Relaxed surfaces of Nb2RuIr3 (Cmmm)

Miller indices refer to the conventional cell with roughly a = 3.9 Å, b = 12.1 Å, c = 3.9 Å. A slab's termination, or an adsorbate's site, needn't be the most stable one. Unless it was free, the lattice is the bulk crystal's, which may come from another functional.

A (131) slab with O added as an adsorbate (Ir24Nb16ORu8), relaxed in RPBE with the first 24 atoms held:
49
Lattice="-4.183 7.3484 0 -6.9347 -7.3484 0 0 0 21.8043" pbc="T T F"
Nb -6.941 -0.844 6.223
Nb -1.382 -0.844 6.223
Ir -7.01 -5.659 6.337
Ir -8.34 -3.172 6.277
Ru -5.489 -3.126 6.288
Ir -9.71 -0.734 6.258
Ir -4.151 -0.734 6.258
Ir -5.635 1.69 6.337
Ir -6.965 4.176 6.277
Ru -4.114 4.222 6.288
Nb -8.425 1.83 6.353
Nb -2.866 1.83 6.353
Nb -9.657 -2.387 8.371
Nb -4.098 -2.387 8.371
Nb -6.869 -7.053 8.523
Ru -8.298 -4.735 8.508
Ir -5.507 -4.708 8.542
Ir -6.877 -2.253 8.463
Ir -8.289 0.197 8.524
Ir -2.73 0.197 8.524
Nb -5.493 0.295 8.523
Ru -6.923 2.613 8.508
Ir -4.131 2.64 8.542
Ir -5.501 5.095 8.463
Ir -1.373 1.002 10.744
Nb -6.972 -3.99 10.772
Ir -4.166 -3.888 10.778
Ir -5.556 -1.427 10.82
Ir -6.935 1.04 10.768
Ru -4.16 1.034 10.787
Ru -9.707 1.053 10.803
Nb -5.573 3.379 10.785
Ir -2.814 3.44 10.84
Ir -4.186 5.933 10.826
Nb -8.342 -1.288 10.903
Nb -2.782 -1.296 10.914
Ir -6.838 -5.386 12.974
Ir -8.213 -2.925 13.003
Ir -4.1 -0.555 13.011
Ru -1.387 -0.553 13.013
Ir -9.656 -0.532 13.018
Ru -6.943 -0.541 12.99
Nb -8.224 1.839 12.951
Nb -2.618 1.835 13.048
Ir -5.55 1.902 12.975
Ir -6.902 4.403 13.02
Nb -5.499 -2.836 13.067
Nb -4.081 4.525 13.161
O -3.988 2.789 14.201

A (131) slab with O added as an adsorbate (Ir24Nb16ORu8), relaxed in RPBE with the first 24 atoms held:
49
Lattice="-4.183 7.3484 0 -6.9347 -7.3484 0 0 0 21.8043" pbc="T T F"
Nb -6.941 -0.844 6.223
Nb -1.382 -0.844 6.223
Ir -7.01 -5.659 6.337
Ir -8.34 -3.172 6.277
Ru -5.489 -3.126 6.288
Ir -9.71 -0.734 6.258
Ir -4.151 -0.734 6.258
Ir -5.635 1.69 6.337
Ir -6.965 4.176 6.277
Ru -4.114 4.222 6.288
Nb -8.425 1.83 6.353
Nb -2.866 1.83 6.353
Nb -9.657 -2.387 8.371
Nb -4.098 -2.387 8.371
Nb -6.869 -7.053 8.523
Ru -8.298 -4.735 8.508
Ir -5.507 -4.708 8.542
Ir -6.877 -2.253 8.463
Ir -8.289 0.197 8.524
Ir -2.73 0.197 8.524
Nb -5.493 0.295 8.523
Ru -6.923 2.613 8.508
Ir -4.131 2.64 8.542
Ir -5.501 5.095 8.463
Ir -1.39 1.021 10.749
Nb -6.966 -3.974 10.759
Ir -4.169 -3.884 10.801
Ir -5.573 -1.427 10.841
Ru -9.715 1.047 10.79
Ir -6.951 1.019 10.763
Ru -4.165 1.041 10.802
Nb -5.599 3.367 10.785
Ir -2.793 3.458 10.78
Ir -4.187 5.923 10.819
Nb -8.336 -1.29 10.942
Nb -2.791 -1.306 10.918
Ir -6.904 -5.428 12.937
Ir -8.266 -2.958 13.034
Ru -1.394 -0.563 12.992
Ir -9.674 -0.513 13.023
Ru -6.952 -0.55 13.034
Ir -4.111 -0.502 13.018
Nb -8.244 1.809 13.027
Nb -2.668 1.835 12.952
Ir -5.42 1.947 12.972
Ir -6.795 4.438 13.066
Nb -4.127 4.509 13.066
Nb -5.552 -2.871 13.154
O -4.224 -3.935 14.225

A (131) slab with OH added as an adsorbate (HIr24Nb16ORu8), relaxed in RPBE with the first 24 atoms held:
50
Lattice="-4.183 7.3484 0 -6.9347 -7.3484 0 0 0 21.8043" pbc="T T F"
Nb -6.941 -0.844 6.223
Nb -1.382 -0.844 6.223
Ir -7.01 -5.659 6.337
Ir -8.34 -3.172 6.277
Ru -5.489 -3.126 6.288
Ir -9.71 -0.734 6.258
Ir -4.151 -0.734 6.258
Ir -5.635 1.69 6.337
Ir -6.965 4.176 6.277
Ru -4.114 4.222 6.288
Nb -8.425 1.83 6.353
Nb -2.866 1.83 6.353
Nb -9.657 -2.387 8.371
Nb -4.098 -2.387 8.371
Nb -6.869 -7.053 8.523
Ru -8.298 -4.735 8.508
Ir -5.507 -4.708 8.542
Ir -6.877 -2.253 8.463
Ir -8.289 0.197 8.524
Ir -2.73 0.197 8.524
Nb -5.493 0.295 8.523
Ru -6.923 2.613 8.508
Ir -4.131 2.64 8.542
Ir -5.501 5.095 8.463
Nb -6.947 -3.965 10.769
Ir -4.174 -3.893 10.822
Ir -5.567 -1.433 10.844
Ir -6.948 1.021 10.764
Ru -4.169 1.046 10.801
Ir -1.392 1.03 10.755
Ru -9.704 1.057 10.801
Nb -5.59 3.366 10.767
Ir -2.797 3.459 10.784
Ir -4.181 5.928 10.821
Nb -8.333 -1.289 10.925
Nb -2.788 -1.285 10.896
Ir -6.926 -5.436 12.925
Ir -8.264 -2.955 13.031
Ru -6.955 -0.555 13.015
Ir -4.11 -0.564 13.018
Ir -9.666 -0.512 13.023
Ru -1.402 -0.527 12.998
Nb -8.263 1.819 13.044
Nb -2.712 1.816 12.953
Ir -5.465 1.956 12.976
Ir -6.786 4.432 12.975
Nb -4.108 4.508 13.059
Nb -5.55 -2.872 13.196
O -4.652 -4.208 14.672
H -3.935 -3.851 15.23

A (131) slab with OH added as an adsorbate (HIr24Nb16ORu8), relaxed in RPBE with the first 24 atoms held:
50
Lattice="-4.183 7.3484 0 -6.9347 -7.3484 0 0 0 21.8043" pbc="T T F"
Nb -6.941 -0.844 6.223
Nb -1.382 -0.844 6.223
Ir -7.01 -5.659 6.337
Ir -8.34 -3.172 6.277
Ru -5.489 -3.126 6.288
Ir -9.71 -0.734 6.258
Ir -4.151 -0.734 6.258
Ir -5.635 1.69 6.337
Ir -6.965 4.176 6.277
Ru -4.114 4.222 6.288
Nb -8.425 1.83 6.353
Nb -2.866 1.83 6.353
Nb -9.657 -2.387 8.371
Nb -4.098 -2.387 8.371
Nb -6.869 -7.053 8.523
Ru -8.298 -4.735 8.508
Ir -5.507 -4.708 8.542
Ir -6.877 -2.253 8.463
Ir -8.289 0.197 8.524
Ir -2.73 0.197 8.524
Nb -5.493 0.295 8.523
Ru -6.923 2.613 8.508
Ir -4.131 2.64 8.542
Ir -5.501 5.095 8.463
Nb -6.927 -3.952 10.817
Ir -4.152 -3.884 10.77
Ir -5.575 -1.448 10.843
Ru -9.714 1.048 10.782
Ir -6.942 1.01 10.758
Ru -4.162 1.043 10.807
Ir -1.384 1.037 10.759
Nb -5.587 3.37 10.783
Ir -2.784 3.458 10.78
Ir -4.195 5.917 10.843
Nb -8.354 -1.295 10.911
Nb -2.789 -1.283 10.904
Nb -8.216 1.882 12.921
Ir -6.837 -5.379 12.968
Ir -8.299 -2.943 13.035
Ru -6.966 -0.573 12.998
Ir -9.677 -0.505 13.011
Ir -4.113 -0.547 13.01
Ru -1.409 -0.549 13.005
Nb -2.675 1.838 12.951
Ir -5.45 1.961 12.973
Ir -6.908 4.404 13.016
Nb -4.161 4.516 13.087
Nb -5.591 -2.822 13.537
O -5.399 -2.85 15.433
H -4.728 -2.505 16.039

A (131) slab with OH added as an adsorbate (HIr24Nb16ORu8), relaxed in RPBE with the first 24 atoms held:
50
Lattice="-4.183 7.3484 0 -6.9347 -7.3484 0 0 0 21.8043" pbc="T T F"
Nb -6.941 -0.844 6.223
Nb -1.382 -0.844 6.223
Ir -7.01 -5.659 6.337
Ir -8.34 -3.172 6.277
Ru -5.489 -3.126 6.288
Ir -9.71 -0.734 6.258
Ir -4.151 -0.734 6.258
Ir -5.635 1.69 6.337
Ir -6.965 4.176 6.277
Ru -4.114 4.222 6.288
Nb -8.425 1.83 6.353
Nb -2.866 1.83 6.353
Nb -9.657 -2.387 8.371
Nb -4.098 -2.387 8.371
Nb -6.869 -7.053 8.523
Ru -8.298 -4.735 8.508
Ir -5.507 -4.708 8.542
Ir -6.877 -2.253 8.463
Ir -8.289 0.197 8.524
Ir -2.73 0.197 8.524
Nb -5.493 0.295 8.523
Ru -6.923 2.613 8.508
Ir -4.131 2.64 8.542
Ir -5.501 5.095 8.463
Ir -6.942 1.01 10.748
Nb -6.946 -3.964 10.78
Ir -4.173 -3.895 10.81
Ir -5.575 -1.423 10.836
Ru -9.706 1.046 10.796
Ir -1.371 1.048 10.784
Ru -4.153 1.054 10.801
Nb -5.593 3.36 10.773
Ir -2.79 3.462 10.779
Ir -4.19 5.92 10.832
Nb -8.351 -1.295 10.915
Nb -2.79 -1.288 10.906
Ir -6.923 -5.442 12.962
Ir -8.289 -2.944 13.026
Ru -6.971 -0.561 13.012
Ru -1.407 -0.566 13.002
Ir -9.671 -0.549 13.019
Ir -4.119 -0.544 13.021
Nb -8.219 1.82 13.003
Nb -2.689 1.837 12.954
Ir -5.471 1.96 12.972
Ir -6.881 4.413 13.012
Nb -4.144 4.505 13.069
Nb -5.503 -2.807 13.165
O -5.381 -4.584 14.494
H -5.544 -4.711 15.442
